Relaxed point defects in SrGa4Se7 (Pmn21)

Each is one defect in a periodic cell, named by the atoms that it adds and removes. Nearby atoms may have rearranged, and its site needn't be the most stable one. Unless it was free, the lattice is the bulk crystal's, which may come from another functional.

Se in place of one Sr atom (Ga32Se57Sr7, charge -4), loosely relaxed in r2SCAN+rVV10:
96
Lattice="0 -12.9936 0 0 -6.4968 12.4793 -15.4162 0 0" pbc="T T T"
Ga -11.787 -11.804 1.634
Ga -13.625 -8.758 1.637
Ga -1.826 -8.758 1.622
Ga -13.631 -2.183 1.627
Ga -1.784 -2.136 1.607
Ga -3.764 -11.828 1.723
Ga -11.585 -5.302 1.746
Ga -3.801 -5.337 1.702
Se -9.546 -11.067 2.313
Se -5.94 -11.035 2.341
Se -5.951 -4.545 2.347
Se -11.501 -14.156 2.372
Se -3.945 -14.195 2.353
Se -3.955 -7.686 2.352
Se -11.446 -7.647 2.366
Se -9.435 -4.473 2.367
Se -1.733 -4.432 2.395
Se -15.405 -13.903 2.533
Se -0.024 -7.42 2.455
Se -13.668 -4.456 2.471
Se -1.798 -10.907 2.589
Sr -7.77 -13.672 2.659
Sr -7.787 -7.247 2.778
Se -13.451 -10.721 2.927
Ga -9.591 -10.793 4.679
Ga -5.838 -10.797 4.712
Ga -5.834 -4.297 4.728
Ga -3.853 -14.16 4.803
Ga -11.532 -14.143 4.809
Ga -3.863 -7.653 4.802
Ga -11.538 -7.62 4.799
Ga -9.54 -4.273 4.752
Se -9.405 -14.991 5.426
Se -5.982 -15.011 5.396
Se -9.443 -8.53 5.435
Se -5.978 -8.522 5.419
Se -13.639 -14.956 5.509
Se -1.728 -14.962 5.49
Se -7.715 -12.034 5.524
Se -3.757 -11.82 5.517
Se -1.731 -8.424 5.495
Se -11.618 -5.281 5.501
Se -3.744 -5.308 5.504
Se -11.626 -11.824 5.58
Se -13.664 -8.35 5.554
Se -7.691 -5.55 5.567
Sr -15.36 -12.257 5.842
Sr -0.002 -5.721 6.054
Ga -13.484 -15.205 7.89
Ga -1.83 -15.23 7.877
Ga -13.53 -8.658 7.924
Ga -1.829 -8.702 7.879
Ga -11.52 -11.855 8.031
Ga -3.843 -11.908 7.972
Ga -3.831 -5.377 7.977
Ga -11.507 -5.325 7.968
Se -13.667 -10.974 8.526
Se -1.712 -11.013 8.502
Se -13.659 -4.485 8.497
Se -3.94 -14.257 8.628
Se -5.995 -11.171 8.618
Se -3.949 -7.741 8.626
Se -1.716 -4.507 8.573
Se -9.463 -17.486 8.75
Se -11.388 -14.192 8.708
Se -15.378 -13.952 8.671
Se -9.402 -11.013 8.681
Se -11.454 -7.661 8.723
Se -5.951 -4.583 8.671
Se -15.414 -7.484 8.783
Sr -7.873 -13.919 9.287
Sr -7.86 -7.15 9.281
Ga -5.834 -10.835 10.994
Ga -5.758 -17.397 11.088
Ga -3.835 -14.187 11.107
Ga -9.554 -10.7 11.079
Ga -3.802 -7.705 11.114
Ga -11.417 -14.159 11.23
Ga -11.743 -7.478 11.225
Ga -9.95 -17.684 11.3
Se -5.988 -8.548 11.634
Se -3.585 -18.327 11.749
Se -5.948 -15.072 11.697
Se -1.706 -14.969 11.724
Se -3.72 -11.826 11.72
Se -1.764 -8.702 11.712
Se -12.727 -18.233 11.81
Se -9.404 -15.202 11.786
Se -13.626 -14.81 11.764
Se -11.612 -11.795 11.766
Se -13.602 -8.921 11.757
Se -9.524 -8.421 11.757
Se -7.611 -18.579 11.931
Se -7.716 -12.057 11.867
Se -15.029 -18.143 12.033
Sr -15.342 -12.079 12.319

Se in place of one Sr atom (Ga32Se57Sr7, charge +1, atomic moments summing to 0.7 μB), loosely relaxed in r2SCAN+rVV10:
96
Lattice="0 -12.9936 0 0 -6.4968 12.4793 -15.4162 0 0" pbc="T T T"
Se -15.293 -12.517 0.71
Ga -13.634 -8.714 1.53
Ga -11.577 -11.935 1.626
Ga -1.917 -8.684 1.624
Ga -13.386 -2.366 1.575
Ga -1.974 -2.212 1.636
Ga -3.904 -11.804 1.733
Ga -11.587 -5.477 1.697
Ga -3.881 -5.32 1.719
Se -13.765 -11.073 2.312
Se -11.507 -7.841 2.349
Se -13.699 -4.573 2.342
Se -1.727 -4.463 2.29
Se -4.014 -14.157 2.415
Se -9.517 -11.051 2.365
Se -6.026 -10.997 2.42
Se -4.01 -7.666 2.405
Se -9.478 -4.646 2.369
Se -5.984 -4.472 2.392
Se -11.39 -1.254 2.376
Se -15.337 -14.024 2.532
Se -0.03 -7.484 2.462
Se -1.901 -10.875 2.638
Sr -7.72 -13.745 2.89
Sr -7.61 -7.262 2.886
Ga -9.593 -4.338 4.747
Ga -9.607 -10.794 4.756
Ga -5.879 -10.773 4.809
Ga -11.582 -7.693 4.817
Ga -5.849 -4.276 4.784
Ga -11.555 -14.16 4.85
Ga -3.89 -14.108 4.885
Ga -3.879 -7.626 4.875
Se -9.45 -15.052 5.443
Se -9.444 -8.514 5.408
Se -5.994 -14.994 5.49
Se -13.714 -14.935 5.454
Se -1.733 -14.888 5.469
Se -11.715 -11.803 5.49
Se -3.76 -11.761 5.54
Se -13.702 -8.526 5.484
Se -5.983 -8.499 5.517
Se -1.744 -8.44 5.52
Se -11.707 -5.337 5.477
Se -3.733 -5.272 5.514
Se -7.748 -12.04 5.61
Se -7.707 -5.54 5.608
Sr -0.004 -12.144 6.132
Sr -15.374 -5.742 6.076
Ga -13.563 -15.214 7.858
Ga -1.866 -15.175 7.871
Ga -13.555 -8.711 7.878
Ga -1.838 -8.671 7.91
Ga -11.564 -5.364 7.939
Ga -11.58 -11.863 7.966
Ga -3.858 -11.81 8.001
Ga -3.825 -5.296 7.978
Se -5.952 -17.486 8.649
Se -1.71 -17.434 8.573
Se -11.445 -14.222 8.587
Se -3.98 -14.172 8.632
Se -13.677 -10.977 8.615
Se -9.458 -11.038 8.614
Se -5.981 -10.973 8.632
Se -1.748 -10.941 8.644
Se -11.434 -7.726 8.591
Se -9.435 -4.566 8.611
Se -13.668 -4.479 8.565
Se -15.412 -13.944 8.716
Se -3.935 -7.652 8.668
Se -15.387 -7.462 8.765
Sr -7.687 -13.729 9.136
Sr -7.613 -7.228 9.146
Ga -9.58 -17.31 10.994
Ga -5.852 -17.243 11.042
Ga -9.576 -10.781 10.997
Ga -5.822 -10.726 11.011
Ga -11.525 -7.658 11.043
Ga -11.55 -14.182 11.054
Ga -3.875 -14.117 11.098
Ga -3.765 -7.492 11.109
Se -11.722 -18.299 11.69
Se -13.689 -15.034 11.652
Se -9.436 -15.025 11.683
Se -5.998 -14.957 11.721
Se -1.769 -14.994 11.737
Se -11.684 -11.832 11.728
Se -3.716 -11.752 11.749
Se -13.591 -8.655 11.709
Se -9.402 -8.506 11.684
Se -3.709 -18.148 11.786
Se -7.687 -11.985 11.845
Se -5.845 -8.456 11.761
Se -1.547 -8.144 11.841
Se -7.703 -18.521 11.865
Sr -15.396 -12.316 12.146

Se in place of one Sr atom (Ga32Se57Sr7, charge -1, atomic moments summing to 0.7 μB), loosely relaxed in r2SCAN+rVV10:
96
Lattice="0 -12.9936 0 0 -6.4968 12.4793 -15.4162 0 0" pbc="T T T"
Se -14.899 -12.492 0.487
Ga -1.946 -2.168 1.5
Ga -13.472 -2.302 1.555
Ga -11.652 -11.827 1.722
Ga -3.842 -11.778 1.73
Ga -13.582 -8.66 1.656
Ga -1.868 -8.737 1.651
Ga -11.557 -5.359 1.733
Ga -3.823 -5.3 1.737
Se -15.363 -13.884 2.309
Se -11.451 -14.182 2.366
Se -3.997 -14.148 2.363
Se -9.486 -11.047 2.369
Se -6.009 -11.006 2.372
Se -11.431 -7.703 2.377
Se -3.977 -7.644 2.381
Se -13.671 -4.514 2.408
Se -9.438 -4.505 2.373
Se -5.959 -4.472 2.367
Se -1.714 -4.388 2.361
Se -0.039 -7.414 2.477
Se -1.898 -10.869 2.657
Se -13.594 -10.826 2.657
Sr -7.72 -13.717 2.847
Sr -7.65 -7.223 2.864
Ga -9.577 -10.778 4.746
Ga -11.557 -14.132 4.825
Ga -3.88 -14.109 4.819
Ga -5.858 -10.766 4.75
Ga -11.538 -7.639 4.832
Ga -3.867 -7.631 4.833
Ga -9.572 -4.28 4.755
Ga -5.839 -4.268 4.752
Se -1.731 -14.887 5.446
Se -9.422 -8.503 5.448
Se -9.447 -14.999 5.456
Se -5.983 -14.99 5.456
Se -13.704 -14.905 5.464
Se -11.667 -11.792 5.529
Se -3.769 -11.776 5.541
Se -5.979 -8.494 5.466
Se -13.67 -8.437 5.503
Se -1.744 -8.431 5.528
Se -11.67 -5.289 5.505
Se -3.74 -5.277 5.499
Se -7.715 -12.02 5.598
Se -7.701 -5.517 5.594
Sr -0.029 -12.133 6.044
Sr -0.002 -5.757 6.057
Ga -1.869 -15.19 7.846
Ga -13.564 -15.196 7.857
Ga -13.567 -8.684 7.886
Ga -1.867 -8.676 7.91
Ga -11.567 -11.863 7.985
Ga -3.88 -11.861 7.99
Ga -11.58 -5.343 7.968
Ga -3.851 -5.332 7.963
Se -1.735 -4.461 8.549
Se -11.45 -14.219 8.632
Se -3.982 -14.216 8.635
Se -13.687 -10.976 8.56
Se -9.443 -11.048 8.641
Se -6.003 -11.045 8.647
Se -1.763 -10.971 8.583
Se -11.454 -7.7 8.632
Se -3.99 -7.684 8.631
Se -9.45 -4.554 8.646
Se -13.692 -4.467 8.562
Se -5.979 -4.538 8.649
Se -0.01 -13.946 8.701
Se -15.413 -7.471 8.774
Sr -7.707 -7.264 9.146
Sr -7.715 -13.787 9.168
Ga -9.614 -17.365 11.043
Ga -5.817 -17.331 11.047
Ga -9.577 -10.793 11.027
Ga -5.845 -10.792 11.029
Ga -11.548 -14.204 11.113
Ga -3.869 -14.169 11.115
Ga -11.614 -7.69 11.1
Ga -3.849 -7.64 11.099
Se -1.779 -8.606 11.649
Se -9.435 -15.077 11.713
Se -5.991 -15.036 11.711
Se -13.569 -8.885 11.679
Se -9.45 -8.509 11.69
Se -5.988 -8.509 11.694
Se -11.762 -18.311 11.755
Se -3.686 -18.271 11.757
Se -13.688 -14.99 11.757
Se -1.747 -14.981 11.752
Se -11.658 -11.857 11.754
Se -3.739 -11.809 11.754
Se -7.705 -18.57 11.866
Se -7.713 -12.052 11.866
Sr -0.017 -12.216 12.241

Se in place of one Sr atom (Ga32Se57Sr7, charge -3, atomic moments summing to 0.6 μB), loosely relaxed in r2SCAN+rVV10:
96
Lattice="0 -12.9936 0 0 -6.4968 12.4793 -15.4162 0 0" pbc="T T T"
Ga -1.851 -8.746 1.618
Ga -13.652 -2.205 1.627
Ga -1.819 -2.136 1.563
Ga -3.796 -11.811 1.702
Ga -13.622 -8.774 1.679
Ga -3.816 -5.316 1.698
Ga -11.755 -11.848 1.781
Ga -11.599 -5.311 1.764
Se -3.966 -14.175 2.343
Se -9.527 -11.101 2.321
Se -5.973 -11.013 2.326
Se -3.978 -7.663 2.341
Se -11.517 -14.21 2.388
Se -0.01 -13.84 2.412
Se -11.461 -7.664 2.382
Se -9.45 -4.481 2.383
Se -5.961 -4.504 2.35
Se -1.731 -4.423 2.362
Se -0.03 -7.431 2.455
Se -13.692 -4.471 2.476
Se -1.844 -10.885 2.594
Sr -7.691 -13.705 2.743
Sr -7.734 -7.225 2.803
Se -13.494 -10.767 2.924
Ga -9.587 -10.815 4.696
Ga -5.843 -10.782 4.699
Ga -5.837 -4.282 4.736
Ga -11.544 -14.165 4.833
Ga -3.856 -14.133 4.791
Ga -11.547 -7.638 4.819
Ga -3.862 -7.633 4.79
Ga -9.546 -4.286 4.772
Se -5.971 -15.002 5.422
Se -9.445 -8.548 5.433
Se -5.97 -8.513 5.419
Se -13.668 -14.955 5.521
Se -9.418 -15.007 5.454
Se -1.725 -14.927 5.465
Se -7.701 -12.028 5.544
Se -3.759 -11.793 5.496
Se -1.731 -8.393 5.49
Se -13.688 -8.349 5.548
Se -11.623 -5.294 5.537
Se -3.742 -5.285 5.482
Se -11.625 -11.838 5.59
Se -7.684 -5.551 5.576
Sr -15.379 -12.214 5.85
Sr -15.409 -5.692 6.073
Ga -13.527 -15.2 7.909
Ga -1.851 -15.2 7.852
Ga -3.865 -11.88 7.944
Ga -13.576 -8.657 7.919
Ga -1.855 -8.679 7.87
Ga -3.835 -5.345 7.947
Ga -11.546 -11.866 8.042
Ga -11.539 -5.325 8.005
Se -13.687 -10.972 8.535
Se -1.741 -10.989 8.493
Se -3.955 -14.226 8.625
Se -6.004 -11.123 8.617
Se -3.972 -7.698 8.626
Se -13.673 -4.472 8.588
Se -5.957 -4.546 8.646
Se -1.725 -4.473 8.56
Se -9.448 -17.515 8.736
Se -11.421 -14.209 8.72
Se -15.407 -13.933 8.68
Se -9.431 -11.019 8.681
Se -11.48 -7.685 8.716
Se -0.025 -7.476 8.798
Sr -7.802 -13.87 9.248
Sr -7.77 -7.21 9.215
Ga -5.84 -10.809 10.993
Ga -5.766 -17.364 11.051
Ga -3.838 -14.159 11.099
Ga -9.583 -10.733 11.067
Ga -3.815 -7.67 11.105
Ga -9.753 -17.532 11.224
Ga -11.466 -14.199 11.225
Ga -11.763 -7.661 11.182
Se -5.994 -8.526 11.649
Se -3.611 -18.291 11.734
Se -5.952 -15.055 11.691
Se -1.717 -14.961 11.724
Se -3.736 -11.801 11.718
Se -1.797 -8.698 11.679
Se -9.536 -8.438 11.739
Se -12.155 -18.306 11.835
Se -9.384 -15.137 11.776
Se -13.634 -14.959 11.784
Se -11.641 -11.833 11.782
Se -13.642 -8.968 11.752
Se -7.618 -18.588 11.897
Se -7.718 -12.032 11.869
Se -14.895 -18.356 12.102
Sr -15.332 -12.153 12.295

Se in place of one Ga atom (Ga31Se57Sr8, charge +3), loosely relaxed in r2SCAN+rVV10:
96
Lattice="0 -12.9936 0 0 -6.4968 12.4793 -15.4162 0 0" pbc="T T T"
Se -13.593 -8.782 1.547
Ga -11.625 -5.382 1.604
Ga -13.385 -2.309 1.55
Ga -11.719 -12.154 1.679
Ga -1.925 -8.723 1.69
Ga -1.777 -1.974 1.656
Ga -3.812 -5.133 1.825
Ga -3.903 -11.779 1.86
Se -14.162 -11.741 2.051
Se -9.697 -11.081 2.31
Se -11.555 -7.757 2.306
Se -15.366 -7.398 2.338
Se -13.721 -4.524 2.293
Se -9.467 -4.839 2.379
Se -1.647 -4.283 2.411
Se -11.29 -1.442 2.352
Se -6.031 -10.941 2.483
Se -3.87 -7.502 2.521
Se -5.957 -4.412 2.482
Se -3.849 -14.129 2.569
Se -1.854 -10.881 2.624
Se -15.105 -13.934 2.694
Sr -7.68 -13.707 2.882
Sr -7.381 -7.314 2.892
Ga -9.632 -10.843 4.69
Ga -9.556 -4.396 4.747
Ga -11.519 -14.247 4.821
Ga -11.576 -7.701 4.83
Ga -5.882 -10.77 4.877
Ga -5.822 -4.253 4.883
Ga -3.845 -7.615 4.989
Ga -3.784 -14.113 5.064
Se -9.427 -8.538 5.279
Se -9.395 -15.105 5.409
Se -11.73 -11.863 5.401
Se -13.717 -8.522 5.413
Se -13.669 -15.019 5.495
Se -11.706 -5.353 5.479
Se -5.922 -14.971 5.584
Se -7.771 -12.044 5.609
Se -5.947 -8.499 5.604
Se -1.702 -8.449 5.601
Se -7.671 -5.575 5.638
Se -3.682 -5.256 5.634
Se -3.765 -11.749 5.657
Sr -0.223 -11.684 5.718
Se -1.58 -14.74 5.779
Sr -15.365 -5.673 6.011
Ga -13.36 -15.264 7.808
Ga -13.492 -8.77 7.802
Ga -11.578 -11.861 7.853
Ga -11.483 -5.46 7.922
Ga -1.855 -8.72 7.992
Ga -1.786 -15.161 8.15
Ga -3.848 -11.838 8.109
Ga -3.824 -5.333 8.09
Se -13.727 -11.042 8.449
Se -11.301 -14.214 8.517
Se -13.594 -4.531 8.534
Se -9.473 -11.027 8.565
Se -11.384 -7.808 8.559
Se -9.42 -4.572 8.642
Se -5.93 -17.485 8.733
Se -1.654 -17.486 8.661
Se -5.979 -11.024 8.714
Se -1.685 -11.011 8.675
Se -15.329 -7.481 8.667
Se -3.924 -14.195 8.789
Se -3.933 -7.691 8.755
Se -15.122 -14.095 9.049
Sr -7.774 -13.75 9.183
Sr -7.618 -7.24 9.196
Ga -11.687 -14.132 10.919
Ga -9.621 -10.817 10.949
Ga -9.625 -17.299 11.021
Ga -11.551 -7.72 11.014
Ga -5.88 -17.273 11.13
Ga -5.896 -10.744 11.094
Sr -15.194 -18.597 11.234
Ga -4.009 -14.096 11.249
Ga -3.863 -7.584 11.224
Se -14.058 -14.76 11.339
Se -11.782 -11.798 11.648
Se -11.751 -18.362 11.705
Se -9.455 -8.559 11.694
Se -13.698 -8.524 11.693
Se -9.666 -15.033 11.76
Se -6.117 -14.991 11.82
Se -1.876 -14.957 11.815
Se -3.763 -11.733 11.846
Se -5.964 -8.475 11.839
Se -1.65 -8.31 11.781
Se -7.766 -18.524 11.915
Se -3.748 -18.226 11.889
Se -7.765 -12.024 11.873
Sr -0.235 -11.887 12.088

Se in place of one Ga atom (Ga31Se57Sr8, charge +1), loosely relaxed in r2SCAN+rVV10:
96
Lattice="0 -12.9936 0 0 -6.4968 12.4793 -15.4162 0 0" pbc="T T T"
Ga -2.053 -8.795 1.566
Ga -13.526 -2.252 1.634
Ga -3.888 -11.929 1.748
Ga -11.598 -11.825 1.693
Se -13.601 -8.684 1.721
Ga -1.83 -2.224 1.688
Ga -3.838 -5.362 1.756
Ga -11.409 -5.227 1.778
Se -13.906 -11.075 2.105
Se -1.784 -11.013 2.343
Se -0.177 -7.438 2.35
Se -13.632 -4.53 2.333
Se -11.474 -14.147 2.42
Se -6.005 -11.115 2.395
Se -9.523 -10.969 2.419
Se -4.05 -7.71 2.406
Se -10.885 -7.483 2.434
Se -5.931 -4.493 2.411
Se -1.685 -4.543 2.387
Se -9.376 -4.146 2.422
Se -3.934 -1.279 2.449
Se -15.363 -13.948 2.474
Sr -7.838 -13.795 2.932
Sr -7.75 -7.119 2.923
Ga -9.587 -10.765 4.819
Ga -5.851 -10.791 4.77
Ga -11.392 -7.547 4.808
Ga -5.82 -4.291 4.803
Ga -9.533 -4.18 4.817
Ga -11.569 -14.113 4.895
Ga -3.85 -14.147 4.917
Ga -3.85 -7.67 4.874
Se -13.587 -8.351 5.374
Se -13.695 -14.951 5.543
Se -5.981 -15.008 5.492
Se -11.73 -11.76 5.517
Se -3.723 -11.782 5.53
Se -5.97 -8.513 5.475
Se -1.693 -8.466 5.486
Se -3.703 -5.31 5.533
Se -11.63 -5.22 5.519
Se -1.71 -14.961 5.589
Se -9.468 -14.929 5.611
Se -7.716 -12.033 5.612
Se -9.39 -8.536 5.609
Se -7.713 -5.502 5.638
Sr -15.408 -5.661 6.026
Sr -0.023 -12.251 6.101
Ga -13.505 -8.67 7.768
Ga -13.521 -15.217 7.914
Ga -1.83 -8.725 7.872
Ga -1.848 -15.214 7.98
Ga -3.855 -11.859 7.986
Ga -11.582 -11.835 7.98
Ga -3.823 -5.39 7.992
Ga -11.525 -5.327 7.966
Se -3.978 -14.22 8.635
Se -9.441 -11.05 8.621
Se -1.729 -11.002 8.611
Se -13.69 -10.922 8.551
Se -3.941 -7.753 8.637
Se -11.416 -7.693 8.601
Se -5.949 -4.579 8.634
Se -13.653 -4.492 8.613
Se -9.413 -4.505 8.649
Se -1.71 -4.513 8.639
Se -11.457 -14.183 8.713
Se -5.987 -11.074 8.65
Se -15.377 -7.463 8.682
Se -15.364 -13.998 8.858
Sr -7.766 -13.797 9.134
Sr -7.738 -7.279 9.109
Ga -9.568 -17.31 11.03
Ga -5.845 -17.341 11.015
Ga -9.564 -10.802 11
Ga -5.868 -10.823 11.033
Ga -3.933 -14.168 11.084
Ga -11.574 -7.668 11.056
Ga -3.885 -7.731 11.099
Ga -11.529 -14.103 11.174
Se -11.699 -18.297 11.726
Se -6.015 -15.07 11.721
Se -1.805 -15.01 11.702
Se -13.692 -8.497 11.732
Se -9.46 -8.52 11.689
Se -6.009 -8.548 11.712
Se -3.728 -18.378 11.77
Se -9.454 -15.046 11.764
Se -13.77 -14.924 11.783
Se -11.67 -11.757 11.789
Se -3.745 -11.83 11.774
Se -1.763 -8.611 11.761
Se -7.714 -18.571 11.87
Se -7.728 -12.069 11.882
Sr -0.189 -18.856 11.965
Sr -0.171 -12.067 12.085

Se in place of one Ga atom (Ga31Se57Sr8, charge +2, atomic moments summing to 0.7 μB), relaxed in r2SCAN+rVV10:
96
Lattice="0 -12.9936 0 0 -6.4968 12.4793 -15.4162 0 0" pbc="T T T"
Se -13.624 -8.881 1.561
Ga -1.977 -8.794 1.622
Ga -13.432 -2.311 1.624
Ga -1.779 -2.018 1.625
Ga -11.809 -12.064 1.718
Ga -3.95 -11.84 1.762
Ga -11.484 -5.285 1.753
Ga -3.795 -5.215 1.759
Se -14.255 -11.634 1.952
Se -13.681 -4.562 2.334
Se -1.63 -4.351 2.323
Se -3.903 -14.194 2.447
Se -9.795 -10.984 2.393
Se -6.082 -11.035 2.419
Se -3.918 -7.57 2.425
Se -15.395 -7.536 2.353
Se -5.931 -4.451 2.42
Se -9.408 -4.34 2.429
Se -11.366 -1.339 2.442
Se -11.018 -7.532 2.455
Se -1.94 -10.93 2.586
Se -15.176 -13.935 2.685
Sr -7.842 -13.705 2.897
Sr -7.624 -7.189 2.886
Ga -9.668 -10.789 4.784
Ga -5.887 -10.773 4.796
Ga -11.459 -7.589 4.846
Ga -5.837 -4.251 4.813
Ga -9.546 -4.242 4.832
Ga -11.567 -14.194 4.921
Ga -3.867 -14.121 4.923
Ga -3.851 -7.618 4.89
Se -13.62 -8.439 5.388
Se -6.001 -14.965 5.487
Se -11.778 -11.831 5.52
Se -9.414 -8.551 5.548
Se -5.962 -8.49 5.493
Se -1.7 -8.411 5.499
Se -11.664 -5.254 5.54
Se -13.698 -15.03 5.572
Se -9.443 -14.98 5.582
Se -1.73 -14.939 5.593
Se -7.778 -12.014 5.597
Se -3.767 -11.768 5.564
Se -7.701 -5.531 5.626
Se -3.718 -5.26 5.551
Sr -15.372 -5.653 5.992
Sr -0.007 -12.243 6.122
Ga -13.473 -8.727 7.771
Ga -13.524 -15.207 7.941
Ga -1.868 -8.713 7.869
Ga -1.858 -15.169 7.985
Ga -11.589 -11.87 7.982
Ga -3.876 -11.849 8.007
Ga -11.506 -5.382 7.981
Ga -3.847 -5.359 8.003
Se -9.453 -11.074 8.619
Se -13.688 -10.955 8.588
Se -1.743 -10.979 8.615
Se -11.395 -7.741 8.603
Se -15.354 -7.486 8.621
Se -13.648 -4.511 8.588
Se -1.704 -4.487 8.6
Se -11.429 -14.223 8.679
Se -3.983 -14.207 8.686
Se -5.996 -11.035 8.669
Se -3.952 -7.709 8.667
Se -9.421 -4.526 8.676
Se -5.954 -4.518 8.675
Se -15.366 -13.98 8.863
Sr -7.701 -13.782 9.167
Sr -7.659 -7.253 9.171
Ga -9.571 -10.82 10.998
Ga -9.583 -17.323 11.061
Ga -5.856 -17.292 11.068
Ga -11.52 -14.12 11.125
Ga -3.907 -14.131 11.145
Ga -5.849 -10.785 11.05
Ga -11.544 -7.706 11.059
Ga -3.849 -7.625 11.134
Sr -15.297 -18.632 11.224
Se -11.716 -18.347 11.736
Se -13.764 -14.968 11.686
Se -13.678 -8.519 11.747
Se -9.435 -8.547 11.708
Se -1.652 -8.354 11.736
Se -3.733 -18.267 11.797
Se -9.466 -15.053 11.783
Se -6.008 -15.013 11.773
Se -1.775 -14.991 11.753
Se -11.701 -11.787 11.772
Se -3.71 -11.769 11.776
Se -5.948 -8.511 11.765
Se -7.719 -18.553 11.914
Se -7.715 -12.043 11.892
Sr -0.118 -12.064 12.084

Sr in place of one Se atom (Ga32Se55Sr9, charge +2), relaxed in r2SCAN+rVV10:
96
Lattice="0 -12.9936 0 0 -6.4968 12.4793 -15.4162 0 0" pbc="T T T"
Ga -11.39 -11.892 1.597
Ga -13.494 -2.174 1.641
Ga -1.84 -8.761 1.687
Ga -13.498 -8.702 1.662
Ga -1.823 -2.27 1.689
Ga -3.774 -11.911 1.791
Ga -3.789 -5.398 1.798
Ga -11.561 -5.302 1.808
Se -9.257 -11.118 2.269
Se -11.358 -7.687 2.348
Se -13.69 -4.469 2.297
Se -9.39 -4.519 2.275
Se -11.334 -1.229 2.291
Se -5.915 -11.113 2.373
Se -13.469 -10.984 2.429
Se -1.659 -11.027 2.414
Se -3.96 -7.756 2.434
Se -5.899 -4.516 2.408
Se -1.682 -4.535 2.44
Se -3.935 -1.275 2.44
Se -15.393 -13.979 2.495
Se -15.389 -7.498 2.503
Sr -7.514 -7.257 2.491
Sr -7.504 -13.953 2.844
Ga -9.632 -11.46 4.6
Ga -11.077 -13.642 4.702
Ga -5.892 -10.876 4.749
Ga -9.513 -4.341 4.68
Ga -11.558 -7.652 4.793
Ga -5.859 -4.451 4.808
Ga -3.857 -14.329 4.897
Ga -3.942 -7.794 4.905
Se -6.096 -8.619 5.431
Se -11.603 -5.321 5.404
Se -5.955 -15.187 5.538
Se -9.35 -15.105 5.455
Se -13.391 -13.947 5.498
Sr -12.592 -10.866 5.459
Se -13.839 -8.147 5.502
Se -7.758 -5.767 5.475
Se -1.713 -15.145 5.561
Se -3.805 -11.95 5.578
Se -1.804 -8.612 5.551
Se -3.745 -5.445 5.57
Se -7.617 -12.218 5.65
Se -9.986 -9.216 5.664
Sr -0.388 -5.585 5.937
Sr -0.728 -12.203 5.97
Ga -13.535 -14.88 7.735
Ga -1.925 -8.662 7.946
Ga -13.601 -8.448 7.91
Ga -11.577 -5.176 7.867
Ga -1.883 -15.198 7.968
Ga -3.89 -11.839 8.045
Ga -3.873 -5.335 8.035
Se -13.734 -17.221 8.188
Se -13.718 -10.84 8.358
Se -5.973 -17.453 8.647
Se -9.429 -17.435 8.561
Se -11.48 -7.535 8.594
Se -1.777 -17.448 8.701
Se -3.998 -14.19 8.699
Se -11.411 -14.114 8.699
Se -0.053 -13.83 8.695
Se -9.413 -11.002 8.694
Se -5.999 -10.996 8.679
Se -1.807 -10.912 8.71
Se -4.035 -7.68 8.698
Se -0.09 -7.316 8.747
Ga -11.622 -11.729 9.006
Sr -7.647 -13.806 9.101
Sr -7.612 -7.231 9.084
Ga -9.518 -17.311 10.954
Ga -5.794 -17.304 11.041
Ga -9.394 -10.757 11.1
Ga -5.751 -10.804 11.062
Ga -11.533 -7.616 11.06
Ga -11.481 -14.258 11.163
Ga -3.828 -14.183 11.156
Ga -3.859 -7.685 11.163
Se -11.68 -18.246 11.657
Se -9.349 -15.059 11.739
Se -11.577 -11.815 11.679
Se -13.642 -8.467 11.719
Se -9.388 -8.454 11.658
Se -7.664 -18.575 11.792
Se -3.679 -18.332 11.805
Se -1.715 -15.059 11.78
Se -13.65 -14.983 11.759
Se -5.944 -15.039 11.777
Se -3.648 -11.838 11.817
Se -5.967 -8.551 11.791
Se -1.741 -8.567 11.78
Se -7.595 -12.104 11.876
Sr -0.097 -18.834 12.232
Sr -0.108 -12.291 12.284
